Relaxed structures from a DFT study of In on Ga's site at the threading mixed (a+c) dislocation in GaN (P63mc)

They can include metastable forms and reference structures, such as a clean host or a free molecule. Learned potentials proposed many of the starting structures, and made any amorphous part.

The defect in the dipole's cell (Ga335InN336, charge +2), relaxed in r2SCAN:
672
Lattice="19.2073 -19.3712 2.4399 18.9034 19.3712 -3.2153 0 0 10.3674" pbc="T T T"
N 21.712 9.213 -1.772
N 16.958 11.995 -1.843
N 23.342 11.994 -1.788
N 20.175 11.983 -1.744
N 15.487 14.845 -1.749
N 18.742 14.766 -1.631
N 21.933 14.76 -1.623
Ga 28.039 7.45 -1.515
Ga 13.678 10.158 -1.54
Ga 15.299 7.288 -1.372
Ga 26.45 10.161 -1.374
N 20.64 17.535 -1.413
N 17.465 17.572 -1.412
Ga 16.898 10.114 -1.26
Ga 15.349 12.944 -1.282
Ga 24.911 7.425 -1.205
Ga 23.301 10.157 -1.177
Ga 24.94 12.913 -1.181
Ga 26.615 4.721 -1.135
Ga 18.55 7.348 -1.135
Ga 21.758 7.387 -1.084
Ga 20.119 10.13 -1.139
Ga 18.584 12.895 -1.106
Ga 21.781 12.904 -1.078
Ga 17.178 15.702 -0.966
Ga 20.335 4.612 -0.914
Ga 23.507 4.649 -0.944
Ga 20.376 15.672 -0.919
Ga 28.59 2.099 -0.803
Ga 25.451 1.921 -0.707
Ga 19.099 18.455 -0.692
Ga 35.357 0.992 -0.61
Ga 32.215 1.272 -0.607
Ga 19.14 1.824 -0.628
Ga 22.296 1.868 -0.641
Ga 30.317 -0.484 -0.496
Ga 27.33 -0.782 -0.361
N 32.566 4.783 -0.386
Ga 24.204 -0.883 -0.34
N 7.083 4.639 -0.276
Ga 12.857 0.539 -0.128
Ga 34.173 3.792 -0.116
N 10.357 4.571 -0.105
N 8.863 7.392 -0.059
Ga 9.883 0.841 0.035
Ga 6.734 0.912 0.047
Ga 3.575 0.92 0.061
N 10.525 10.203 0.104
Ga 29.348 -3.438 0.182
N 12.12 7.318 0.23
N 31.291 -4.32 0.293
Ga 16.796 -3.798 0.306
Ga 5.445 3.696 0.268
Ga 8.654 3.664 0.337
N 29.55 4.804 0.255
N 13.722 4.4 0.418
N 27.978 7.473 0.425
N 13.731 10.159 0.434
Ga 7.208 6.467 0.456
Ga 11.927 3.575 0.564
Ga 10.427 6.411 0.647
N 15.332 7.274 0.602
N 26.406 10.185 0.57
N 12.208 -4.763 0.726
Ga 31.187 4.095 0.7
N 24.89 7.419 0.74
N 16.922 10.117 0.707
N 15.391 12.962 0.689
Ga 15.398 -6.588 0.823
Ga 31.277 -6.283 0.758
N 26.59 4.693 0.806
N 18.566 7.327 0.828
N 20.118 10.132 0.818
N 23.28 10.167 0.773
N 24.898 12.947 0.768
N 10.646 -7.433 0.882
N 17.127 4.499 0.93
Ga 29.603 6.611 0.874
N 21.759 7.374 0.869
Ga 12.082 9.196 0.878
N 18.583 12.915 0.854
N 21.756 12.928 0.875
N 33.492 -1.647 1.046
N 20.361 4.579 1.046
N 23.52 4.623 1.007
Ga 13.676 6.285 1.029
N 17.17 15.729 0.995
N 20.343 15.705 1.037
N 28.649 2.018 1.147
Ga 28.017 9.275 1.055
Ga 13.733 12.006 1.101
N 7.553 -7.387 1.236
Ga 13.856 -4.042 1.171
Ga 15.288 9.159 1.204
Ga 12.279 -6.584 1.329
N 9.231 -4.666 1.271
Ga 33.134 -3.519 1.302
N 35.369 1.031 1.348
N 32.249 1.344 1.33
N 19.166 1.777 1.331
N 22.33 1.833 1.316
N 25.49 1.88 1.251
Ga 26.499 6.537 1.307
Ga 24.879 9.249 1.34
N 19.057 18.495 1.262
N 30.3 -0.502 1.424
N 16.008 1.633 1.351
Ga 28.189 3.846 1.396
Ga 16.957 6.393 1.411
Ga 18.517 9.193 1.415
Ga 16.954 11.969 1.376
Ga 23.344 11.989 1.446
Ga 15.523 14.789 1.444
Ga 10.692 -9.241 1.494
N 6.166 -4.609 1.501
Ga 23.37 6.48 1.516
Ga 21.72 9.222 1.459
Ga 20.168 11.971 1.483
N 11.202 -1.99 1.571
N 24.233 -0.923 1.614
N 27.352 -0.828 1.587
Ga 15.604 3.507 1.59
Ga 20.192 6.448 1.55
Ga 18.736 14.74 1.588
Ga 21.918 14.743 1.606
N 8.062 -1.852 1.69
N 14.758 -1.377 1.7
N 17.899 -1.06 1.715
N 21.075 -0.966 1.65
Ga 18.811 3.65 1.743
Ga 25.131 3.739 1.673
Ga 9.164 -6.508 1.78
N 4.903 -1.833 1.769
Ga 35.161 -0.847 1.774
N 12.833 0.565 1.802
Ga 21.995 3.698 1.763
N 34.143 3.869 1.817
Ga 17.452 17.54 1.813
Ga 20.617 17.513 1.814
Ga 10.832 -3.828 1.851
N 23.017 -3.712 1.926
Ga 32.113 -0.566 1.898
N 19.865 -3.751 2.008
N 26.209 -3.67 1.952
N 3.601 0.942 2.016
N 6.762 0.937 2.001
N 9.9 0.879 1.988
Ga 23.964 0.953 2.032
Ga 27.147 1.059 1.972
Ga 30.377 1.529 2.027
N 23.074 -14.725 2.126
Ga 7.767 -3.711 2.139
N 29.404 -3.491 2.104
Ga 17.671 0.829 2.1
Ga 20.804 0.91 2.07
Ga 33.863 2.018 2.134
N 19.905 -14.718 2.194
N 21.619 -6.489 2.176
N 24.812 -6.461 2.155
N 16.765 -3.885 2.244
Ga 14.657 0.575 2.247
N 5.472 3.717 2.226
N 21.631 -11.98 2.267
N 24.829 -11.97 2.251
N 23.268 -9.227 2.253
N 26.487 -9.2 2.314
N 28.057 -6.401 2.305
Ga 4.637 -3.693 2.263
Ga 29.027 -1.59 2.31
N 8.688 3.695 2.3
N 16.786 -14.654 2.385
N 18.474 -11.968 2.428
N 20.091 -9.248 2.351
N 18.47 -6.541 2.362
Ga 19.552 -1.886 2.429
Ga 22.707 -1.84 2.367
Ga 25.864 -1.785 2.351
Ga 12.878 -1.398 2.405
Ga 9.702 -1.005 2.39
N 7.231 6.483 2.415
Ga 19.62 -18.447 2.539
Ga 16.395 -2.036 2.525
Ga 3.356 -0.923 2.501
Ga 6.522 -0.931 2.458
N 11.962 3.59 2.525
N 31.057 3.748 2.514
N 16.934 -9.258 2.61
Ga 24.643 -4.588 2.644
N 10.464 6.425 2.614
Ga 21.48 -15.682 2.729
N 15.333 -11.936 2.745
N 31.371 -6.324 2.741
Ga 21.481 -4.626 2.675
Ga 27.882 -4.507 2.748
Ga 11.563 1.694 2.715
Ga 2.054 1.849 2.743
Ga 8.384 1.817 2.731
Ga 5.216 1.85 2.718
Ga 18.344 -15.668 2.843
Ga 23.232 -7.375 2.832
N 15.337 -6.562 2.762
Ga 18.386 -4.688 2.847
N 29.543 6.539 2.812
Ga 20.064 -12.917 2.94
Ga 23.223 -12.908 2.853
Ga 21.695 -10.155 2.932
Ga 24.871 -10.128 2.907
Ga 20.086 -7.414 2.94
Ga 26.434 -7.332 2.886
Ga 7.098 4.611 2.946
Ga 32.669 4.679 2.863
N 12.118 9.19 2.851
Ga 28.08 -10.118 3.036
N 13.785 -9.24 3.003
N 13.723 -3.792 2.994
N 13.736 6.291 3.008
N 27.97 9.245 2.996
Ga 18.551 -10.164 3.111
Ga 29.673 -7.285 3.145
Ga 10.358 4.528 3.107
N 13.733 12.049 3.067
Ga 16.94 -12.882 3.174
N 12.202 -11.894 3.192
Ga 16.969 -7.445 3.225
Ga 8.845 7.369 3.157
N 15.313 9.163 3.176
N 12.214 -6.526 3.27
Ga 15.322 -4.729 3.318
N 33.181 -3.538 3.269
N 28.094 3.74 3.337
N 26.446 6.488 3.251
N 24.853 9.232 3.286
Ga 10.477 10.168 3.315
N 16.964 11.99 3.343
Ga 15.413 -10.145 3.44
N 10.636 -9.205 3.435
N 16.98 6.374 3.377
Ga 12.08 7.29 3.44
N 18.529 9.191 3.376
N 21.713 9.212 3.412
N 20.179 11.98 3.44
N 23.343 11.993 3.396
N 15.54 14.834 3.42
Ga 31.591 -4.573 3.538
N 15.54 3.515 3.529
Ga 29.693 4.748 3.5
N 20.181 6.423 3.507
N 23.338 6.446 3.466
N 18.761 14.762 3.55
Ga 13.83 -12.799 3.587
N 25.068 3.68 3.619
N 21.94 14.759 3.56
Ga 13.841 -7.451 3.663
N 9.108 -6.462 3.724
N 35.124 -0.815 3.725
N 18.767 3.617 3.701
N 21.945 3.653 3.717
Ga 13.766 4.416 3.654
Ga 28.039 7.45 3.668
Ga 13.685 10.145 3.655
N 10.744 -3.742 3.792
N 32.093 -0.578 3.833
Ga 15.301 7.283 3.814
Ga 26.45 10.161 3.81
N 20.645 17.535 3.77
N 17.473 17.573 3.774
Ga 12.265 -10.108 3.862
N 27.088 0.978 3.932
Ga 16.901 10.11 3.926
Ga 15.354 12.933 3.906
Ga 12.357 -4.736 3.969
N 17.619 0.787 4.049
N 20.749 0.859 4.023
N 23.904 0.897 3.988
N 30.296 1.351 3.962
Ga 26.616 4.718 4.049
Ga 18.551 7.346 4.05
Ga 24.912 7.424 3.979
Ga 20.121 10.128 4.045
Ga 23.302 10.156 4.007
Ga 24.941 12.913 4.003
Ga 10.709 -7.42 4.125
N 7.708 -3.66 4.086
N 33.847 2.091 4.083
Ga 17.088 4.552 4.145
Ga 21.759 7.386 4.099
Ga 18.589 12.892 4.079
Ga 21.783 12.903 4.106
N 4.59 -3.652 4.214
N 14.618 0.546 4.18
Ga 23.508 4.648 4.24
Ga 17.22 15.701 4.231
N 22.657 -1.892 4.321
N 25.822 -1.846 4.306
N 28.973 -1.768 4.27
Ga 33.486 -1.719 4.255
N 12.828 -1.331 4.341
Ga 20.336 4.612 4.27
Ga 20.387 15.672 4.267
N 19.499 -1.94 4.383
N 9.652 -0.954 4.351
N 6.47 -0.885 4.414
Ga 28.594 2.091 4.383
N 19.64 -18.42 4.494
Ga 7.576 -7.388 4.477
Ga 9.255 -4.695 4.513
N 16.389 -2.116 4.475
N 3.307 -0.882 4.455
Ga 22.298 1.867 4.543
Ga 25.453 1.916 4.477
Ga 19.108 18.457 4.493
N 21.431 -4.667 4.626
N 24.621 -4.623 4.603
Ga 35.35 0.983 4.568
Ga 32.212 1.262 4.576
Ga 15.989 1.713 4.573
Ga 19.14 1.823 4.556
N 21.497 -15.66 4.682
Ga 6.157 -4.626 4.737
N 27.887 -4.556 4.718
Ga 30.323 -0.516 4.682
N 11.504 1.781 4.675
N 2.005 1.889 4.696
N 5.174 1.889 4.673
N 8.35 1.863 4.688
N 18.345 -15.64 4.792
N 23.232 -12.893 4.807
N 23.212 -7.391 4.786
N 26.438 -7.349 4.85
N 18.307 -4.744 4.791
Ga 11.153 -2.072 4.801
Ga 24.206 -0.886 4.843
Ga 27.341 -0.803 4.815
N 32.568 4.784 4.797
N 20.055 -12.901 4.889
N 21.68 -10.153 4.882
N 24.877 -10.126 4.864
N 20.039 -7.432 4.887
Ga 8.028 -1.884 4.917
Ga 14.742 -1.283 4.938
Ga 17.884 -0.995 4.937
Ga 21.052 -0.926 4.877
N 7.082 4.636 4.908
N 28.102 -10.126 5.001
Ga 4.873 -1.855 4.998
N 16.908 -12.86 5.115
N 18.514 -10.162 5.056
N 29.698 -7.318 5.111
Ga 12.857 0.539 5.056
Ga 34.172 3.789 5.066
N 10.357 4.57 5.079
N 8.859 7.385 5.124
N 16.895 -7.471 5.168
Ga 19.855 -3.712 5.241
Ga 22.994 -3.678 5.153
Ga 26.184 -3.633 5.17
Ga 9.883 0.841 5.219
Ga 3.574 0.92 5.245
Ga 6.734 0.911 5.23
Ga 18.107 -17.5 5.255
N 15.2 -4.808 5.256
Ga 29.445 -3.56 5.341
N 10.51 10.18 5.288
Ga 19.957 -14.753 5.429
Ga 23.107 -14.752 5.356
N 15.353 -10.161 5.381
Ga 21.617 -6.465 5.409
Ga 24.79 -6.436 5.381
N 31.254 -4.449 5.386
N 29.548 4.805 5.439
N 12.12 7.315 5.414
N 13.758 -12.849 5.527
Ga 21.66 -11.992 5.501
Ga 24.835 -11.981 5.477
Ga 23.271 -9.219 5.483
Ga 26.467 -9.2 5.536
Ga 28.01 -6.391 5.522
Ga 16.796 -3.798 5.49
Ga 5.444 3.694 5.452
Ga 8.654 3.663 5.521
Ga 16.86 -14.704 5.626
Ga 20.117 -9.241 5.588
N 13.763 -7.477 5.603
Ga 18.493 -6.514 5.603
N 13.724 4.399 5.603
Ga 7.206 6.463 5.64
N 27.977 7.474 5.608
N 13.726 10.165 5.625
Ga 18.526 -11.987 5.667
Ga 11.928 3.574 5.748
N 12.202 -10.136 5.801
Ga 10.426 6.409 5.831
N 15.331 7.276 5.786
N 26.406 10.185 5.754
Ga 16.982 -9.27 5.852
Ga 31.259 -6.372 5.931
N 12.209 -4.763 5.909
Ga 31.187 4.1 5.882
N 24.889 7.419 5.924
N 16.919 10.12 5.89
N 15.372 12.97 5.871
Ga 15.398 -11.975 5.986
Ga 15.398 -6.588 6.007
N 26.59 4.693 5.99
N 18.566 7.328 6.013
N 20.117 10.133 6.002
N 23.279 10.167 5.957
N 18.577 12.915 6.038
N 24.898 12.947 5.951
N 10.646 -7.434 6.065
N 17.127 4.5 6.115
Ga 29.603 6.612 6.058
N 21.759 7.374 6.053
Ga 12.08 9.194 6.061
N 21.754 12.928 6.059
Ga 13.843 -9.272 6.247
N 33.513 -1.623 6.218
N 20.361 4.579 6.23
N 23.52 4.623 6.191
Ga 13.676 6.286 6.213
Ga 28.016 9.275 6.239
N 17.162 15.726 6.187
N 20.341 15.705 6.222
N 28.65 2.015 6.332
Ga 13.692 12.04 6.28
Ga 12.271 -11.933 6.435
N 7.554 -7.387 6.419
Ga 13.857 -4.042 6.355
N 25.49 1.88 6.435
Ga 15.282 9.165 6.387
N 19.059 18.496 6.446
Ga 12.279 -6.584 6.513
N 9.232 -4.666 6.455
N 35.373 1.043 6.526
N 32.247 1.335 6.515
N 16.008 1.634 6.535
N 19.166 1.778 6.515
N 22.329 1.833 6.5
Ga 26.499 6.536 6.491
Ga 24.878 9.25 6.523
Ga 33.332 -3.473 6.568
N 30.296 -0.532 6.604
Ga 28.189 3.845 6.579
Ga 16.956 6.395 6.595
Ga 18.514 9.195 6.598
Ga 21.719 9.223 6.642
Ga 16.941 11.975 6.557
Ga 23.343 11.99 6.63
Ga 10.692 -9.242 6.677
N 6.169 -4.609 6.685
Ga 20.191 6.449 6.734
Ga 23.37 6.48 6.7
Ga 20.164 11.972 6.666
Ga 15.495 14.788 6.657
N 11.202 -1.989 6.755
N 21.074 -0.966 6.834
N 24.23 -0.922 6.797
N 27.349 -0.834 6.764
Ga 15.601 3.509 6.772
Ga 18.73 14.74 6.777
Ga 21.916 14.743 6.791
N 8.063 -1.852 6.874
N 14.757 -1.377 6.883
N 17.899 -1.059 6.898
Ga 18.81 3.65 6.927
Ga 21.995 3.699 6.947
Ga 25.131 3.739 6.856
Ga 9.164 -6.509 6.964
Ga 10.833 -3.828 7.035
N 4.905 -1.833 6.953
Ga 35.182 -0.826 6.962
N 12.833 0.566 6.986
N 34.142 3.869 6.999
Ga 17.453 17.541 6.998
Ga 20.617 17.513 6.998
N 23.013 -3.711 7.109
N 26.197 -3.668 7.132
Ga 32.112 -0.567 7.085
N 18.056 -17.455 7.207
N 19.863 -3.751 7.191
N 3.602 0.943 7.199
N 6.763 0.938 7.185
N 9.9 0.879 7.172
Ga 23.963 0.954 7.215
Ga 27.147 1.055 7.151
Ga 30.376 1.528 7.208
N 23.073 -14.726 7.31
N 24.808 -6.462 7.339
Ga 7.768 -3.711 7.322
N 29.368 -3.504 7.284
Ga 17.67 0.829 7.283
Ga 20.803 0.91 7.253
Ga 33.862 2.018 7.318
N 19.904 -14.72 7.378
N 24.828 -11.972 7.435
N 23.266 -9.228 7.437
N 21.617 -6.489 7.36
N 16.764 -3.885 7.427
Ga 4.641 -3.693 7.447
Ga 14.657 0.576 7.431
N 5.473 3.719 7.41
N 21.63 -11.981 7.451
N 20.09 -9.249 7.535
N 26.483 -9.203 7.498
N 18.469 -6.541 7.546
N 28.047 -6.401 7.49
Ga 25.857 -1.784 7.533
Ga 29.001 -1.613 7.496
N 8.688 3.697 7.484
N 16.785 -14.656 7.568
N 18.474 -11.969 7.611
Ga 19.551 -1.885 7.613
Ga 22.704 -1.839 7.551
Ga 12.878 -1.398 7.588
Ga 9.703 -1.004 7.574
Ga 6.523 -0.93 7.642
N 7.233 6.486 7.6
Ga 19.619 -18.448 7.722
Ga 16.394 -2.036 7.709
Ga 3.359 -0.922 7.685
N 11.962 3.592 7.709
N 31.058 3.749 7.694
N 16.934 -9.258 7.794
Ga 24.634 -4.588 7.826
N 10.464 6.428 7.798
Ga 21.479 -15.682 7.913
N 15.333 -11.936 7.928
N 15.337 -6.562 7.946
N 31.323 -6.4 7.888
Ga 21.478 -4.626 7.859
Ga 27.837 -4.502 7.928
Ga 11.563 1.695 7.899
Ga 8.385 1.818 7.915
Ga 2.056 1.851 7.927
Ga 5.217 1.852 7.902
Ga 18.342 -15.671 8.026
Ga 23.222 -12.909 8.036
Ga 23.229 -7.376 8.015
Ga 18.385 -4.688 8.031
Ga 32.67 4.68 8.047
N 29.544 6.54 7.995
N 12.116 9.196 8.034
Ga 20.063 -12.918 8.124
Ga 21.694 -10.156 8.116
Ga 24.868 -10.13 8.09
Ga 20.085 -7.414 8.124
Ga 26.429 -7.335 8.07
Ga 7.099 4.614 8.13
Ga 28.072 -10.129 8.223
N 13.785 -9.24 8.187
N 13.722 -3.792 8.177
N 13.735 6.294 8.192
N 27.97 9.245 8.18
Ga 18.551 -10.164 8.295
Ga 29.657 -7.315 8.33
Ga 10.358 4.531 8.291
Ga 8.848 7.377 8.342
N 13.715 12.075 8.256
Ga 16.939 -12.884 8.358
N 12.202 -11.894 8.375
Ga 16.968 -7.445 8.409
In 31.171 -4.295 8.391
N 26.446 6.49 8.434
N 15.308 9.171 8.359
N 12.214 -6.526 8.454
Ga 15.322 -4.729 8.501
N 33.211 -3.473 8.494
N 28.093 3.745 8.519
N 24.852 9.233 8.47
Ga 10.486 10.191 8.501
Ga 15.413 -10.145 8.623
N 10.636 -9.205 8.618
N 16.978 6.377 8.56
N 23.337 6.447 8.65
Ga 12.079 7.295 8.623
N 18.526 9.193 8.559
N 15.538 3.516 8.712
Ga 29.694 4.748 8.683
N 20.179 6.425 8.691
Ga 13.831 -12.799 8.771
Ga 13.841 -7.451 8.847
N 25.067 3.682 8.803
Ga 13.764 4.418 8.837
N 9.107 -6.462 8.907
N 35.137 -0.795 8.91
N 18.766 3.618 8.885
N 21.945 3.654 8.901
Ga 12.264 -10.108 9.046
N 10.743 -3.741 8.976
N 32.091 -0.568 9.018
N 27.085 0.986 9.112
N 30.296 1.368 9.142
Ga 12.357 -4.736 9.153
N 17.618 0.787 9.233
N 20.749 0.86 9.207
N 23.903 0.898 9.171
Ga 10.708 -7.42 9.309
N 7.707 -3.66 9.269
N 33.852 2.095 9.266
Ga 17.086 4.554 9.327
N 4.589 -3.652 9.398
N 14.617 0.546 9.364
N 22.656 -1.891 9.505
N 25.822 -1.84 9.49
N 28.965 -1.722 9.462
Ga 33.502 -1.688 9.456
N 12.828 -1.331 9.524
N 9.652 -0.954 9.534
N 19.499 -1.94 9.567
N 3.307 -0.882 9.639
N 6.47 -0.885 9.598
N 19.641 -18.418 9.678
Ga 7.576 -7.388 9.66
Ga 9.254 -4.695 9.697
N 16.389 -2.116 9.659
N 21.43 -4.666 9.81
N 24.619 -4.622 9.785
Ga 15.988 1.714 9.756
N 21.498 -15.659 9.866
Ga 6.156 -4.626 9.921
N 27.882 -4.541 9.898
N 11.503 1.781 9.859
N 2.006 1.89 9.879
N 5.175 1.89 9.857
N 8.35 1.864 9.871
N 18.346 -15.636 9.975
N 23.233 -12.891 9.99
N 24.879 -10.123 10.048
N 23.213 -7.389 9.97
N 26.444 -7.341 10.034
N 18.307 -4.744 9.975
Ga 11.152 -2.071 9.984
N 20.055 -12.9 10.073
N 21.68 -10.152 10.066
N 20.04 -7.432 10.071
Ga 8.027 -1.884 10.1
Ga 14.741 -1.282 10.122
Ga 17.884 -0.995 10.12
Ga 21.051 -0.925 10.061
N 18.514 -10.162 10.239
N 28.107 -10.114 10.189
Ga 4.873 -1.855 10.182
N 16.907 -12.86 10.299
N 29.715 -7.28 10.309
Ga 22.991 -3.677 10.338
Ga 18.111 -17.495 10.439
N 16.896 -7.471 10.352
N 15.2 -4.807 10.44
Ga 19.855 -3.712 10.425
Ga 26.17 -3.625 10.362
Ga 23.108 -14.75 10.54
Ga 19.958 -14.752 10.613
N 15.353 -10.161 10.564
Ga 21.617 -6.465 10.592
Ga 24.791 -6.435 10.565
N 13.758 -12.848 10.71
Ga 21.66 -11.991 10.684
Ga 24.837 -11.978 10.661
Ga 23.272 -9.218 10.667
Ga 26.47 -9.194 10.721
Ga 28.015 -6.377 10.707
Ga 16.86 -14.704 10.809
Ga 20.117 -9.241 10.772
N 13.763 -7.477 10.787
Ga 18.493 -6.514 10.786
Ga 18.526 -11.986 10.851
N 12.202 -10.136 10.985
Ga 16.982 -9.27 11.036
Ga 15.398 -11.975 11.17
Ga 13.843 -9.272 11.431
Ga 12.271 -11.933 11.619
N 18.061 -17.449 12.392
